Relaxed structures: Sc2GeTe

In Sc2GeTe, every Te atom was replaced by S or Se. Each began in the structure of Sc2GeTe, and the atoms and the lattice relaxed within its symmetry.

Sc2GeTe (P3m1), relaxed in r2SCAN (VASP):
{"group": "P3m1", "cell": {"a": 4.011, "c": 13.667}, "sites": [["Ge", "1a", 0, 0, 0.0036], ["Ge", "1b", "1/3", "2/3", 0.2418], ["Sc", "1b", "1/3", "2/3", 0.6271], ["Sc", "1b", "1/3", "2/3", 0.9045], ["Sc", "1c", "2/3", "1/3", 0.1161], ["Sc", "1c", "2/3", "1/3", 0.3539], ["Te", "1a", 0, 0, 0.4957], ["Te", "1c", "2/3", "1/3", 0.7572]]}

Sc2GeTe (P3m1), relaxed in PBEsol (Quantum ESPRESSO):
{"group": "P3m1", "cell": {"a": 3.939, "c": 13.514}, "sites": [["Ge", "1a", 0, 0, 0.0037], ["Ge", "1b", "1/3", "2/3", 0.2411], ["Sc", "1b", "1/3", "2/3", 0.6267], ["Sc", "1b", "1/3", "2/3", 0.9011], ["Sc", "1c", "2/3", "1/3", 0.1158], ["Sc", "1c", "2/3", "1/3", 0.3582], ["Te", "1a", 0, 0, 0.4948], ["Te", "1c", "2/3", "1/3", 0.7585]]}

Sc2GeTe (P3m1), relaxed in OFR2 (VASP):
{"group": "P3m1", "cell": {"a": 3.966, "c": 13.562}, "sites": [["Ge", "1a", 0, 0, 0.0034], ["Ge", "1b", "1/3", "2/3", 0.2417], ["Sc", "1b", "1/3", "2/3", 0.6272], ["Sc", "1b", "1/3", "2/3", 0.903], ["Sc", "1c", "2/3", "1/3", 0.1159], ["Sc", "1c", "2/3", "1/3", 0.3555], ["Te", "1a", 0, 0, 0.4954], ["Te", "1c", "2/3", "1/3", 0.7578]]}

Sc2GeS (P3m1), relaxed in PBEsol (Quantum ESPRESSO):
{"group": "P3m1", "cell": {"a": 3.581, "c": 13.411}, "sites": [["Ge", "1a", 0, 0, 0.9905], ["Ge", "1b", "1/3", "2/3", 0.259], ["S", "1a", 0, 0, 0.5092], ["S", "1c", "2/3", "1/3", 0.7406], ["Sc", "1b", "1/3", "2/3", 0.6201], ["Sc", "1b", "1/3", "2/3", 0.8626], ["Sc", "1c", "2/3", "1/3", 0.119], ["Sc", "1c", "2/3", "1/3", 0.399]]}

Sc2GeS (P3m1), relaxed in OFR2 (VASP):
{"group": "P3m1", "cell": {"a": 3.677, "c": 13.074}, "sites": [["Ge", "1a", 0, 0, 0.9921], ["Ge", "1b", "1/3", "2/3", 0.2565], ["S", "1a", 0, 0, 0.5078], ["S", "1c", "2/3", "1/3", 0.7413], ["Sc", "1b", "1/3", "2/3", 0.6211], ["Sc", "1b", "1/3", "2/3", 0.8704], ["Sc", "1c", "2/3", "1/3", 0.1182], ["Sc", "1c", "2/3", "1/3", 0.3927]]}

Sc2GeSe (P3m1), relaxed in r2SCAN (VASP):
{"group": "P3m1", "cell": {"a": 3.835, "c": 13.289}, "sites": [["Ge", "1a", 0, 0, 0.9973], ["Ge", "1b", "1/3", "2/3", 0.2501], ["Sc", "1b", "1/3", "2/3", 0.6237], ["Sc", "1b", "1/3", "2/3", 0.8856], ["Sc", "1c", "2/3", "1/3", 0.1173], ["Sc", "1c", "2/3", "1/3", 0.3763], ["Se", "1a", 0, 0, 0.5029], ["Se", "1c", "2/3", "1/3", 0.7468]]}

Sc2GeSe (P3m1), relaxed in PBEsol (Quantum ESPRESSO):
{"group": "P3m1", "cell": {"a": 3.759, "c": 13.21}, "sites": [["Ge", "1a", 0, 0, 0.9968], ["Ge", "1b", "1/3", "2/3", 0.2502], ["Sc", "1b", "1/3", "2/3", 0.6231], ["Sc", "1b", "1/3", "2/3", 0.8812], ["Sc", "1c", "2/3", "1/3", 0.117], ["Sc", "1c", "2/3", "1/3", 0.381], ["Se", "1a", 0, 0, 0.5029], ["Se", "1c", "2/3", "1/3", 0.7478]]}

Sc2GeSe (P3m1), relaxed in OFR2 (VASP):
{"group": "P3m1", "cell": {"a": 3.797, "c": 13.189}, "sites": [["Ge", "1a", 0, 0, 0.997], ["Ge", "1b", "1/3", "2/3", 0.2503], ["Sc", "1b", "1/3", "2/3", 0.6236], ["Sc", "1b", "1/3", "2/3", 0.8841], ["Sc", "1c", "2/3", "1/3", 0.1172], ["Sc", "1c", "2/3", "1/3", 0.3778], ["Se", "1a", 0, 0, 0.5029], ["Se", "1c", "2/3", "1/3", 0.7472]]}

Sc2GeSe (P3m1), held on the lattice of Sc2GeTe, relaxed in r2SCAN (VASP):
{"group": "P3m1", "cell": {"a": 4.011, "c": 13.666}, "sites": [["Ge", "1a", 0, 0, 0.9982], ["Ge", "1b", "1/3", "2/3", 0.2501], ["Sc", "1b", "1/3", "2/3", 0.6244], ["Sc", "1b", "1/3", "2/3", 0.8937], ["Sc", "1c", "2/3", "1/3", 0.1174], ["Sc", "1c", "2/3", "1/3", 0.3685], ["Se", "1a", 0, 0, 0.5047], ["Se", "1c", "2/3", "1/3", 0.7429]]}

Sc2GeSe (P3m1), held on the lattice of Sc2GeTe, relaxed in PBEsol (Quantum ESPRESSO):
{"group": "P3m1", "cell": {"a": 3.939, "c": 13.513}, "sites": [["Ge", "1a", 0, 0, 0.997], ["Ge", "1b", "1/3", "2/3", 0.2501], ["Sc", "1b", "1/3", "2/3", 0.6237], ["Sc", "1b", "1/3", "2/3", 0.8866], ["Sc", "1c", "2/3", "1/3", 0.1161], ["Sc", "1c", "2/3", "1/3", 0.3775], ["Se", "1a", 0, 0, 0.5034], ["Se", "1c", "2/3", "1/3", 0.7457]]}

Sc2GeSe (P3m1), held on the lattice of Sc2GeTe, relaxed in OFR2 (VASP):
{"group": "P3m1", "cell": {"a": 3.968, "c": 13.559}, "sites": [["Ge", "1a", 0, 0, 0.9975], ["Ge", "1b", "1/3", "2/3", 0.2504], ["Sc", "1b", "1/3", "2/3", 0.6244], ["Sc", "1b", "1/3", "2/3", 0.8907], ["Sc", "1c", "2/3", "1/3", 0.1169], ["Sc", "1c", "2/3", "1/3", 0.3717], ["Se", "1a", 0, 0, 0.5041], ["Se", "1c", "2/3", "1/3", 0.7443]]}
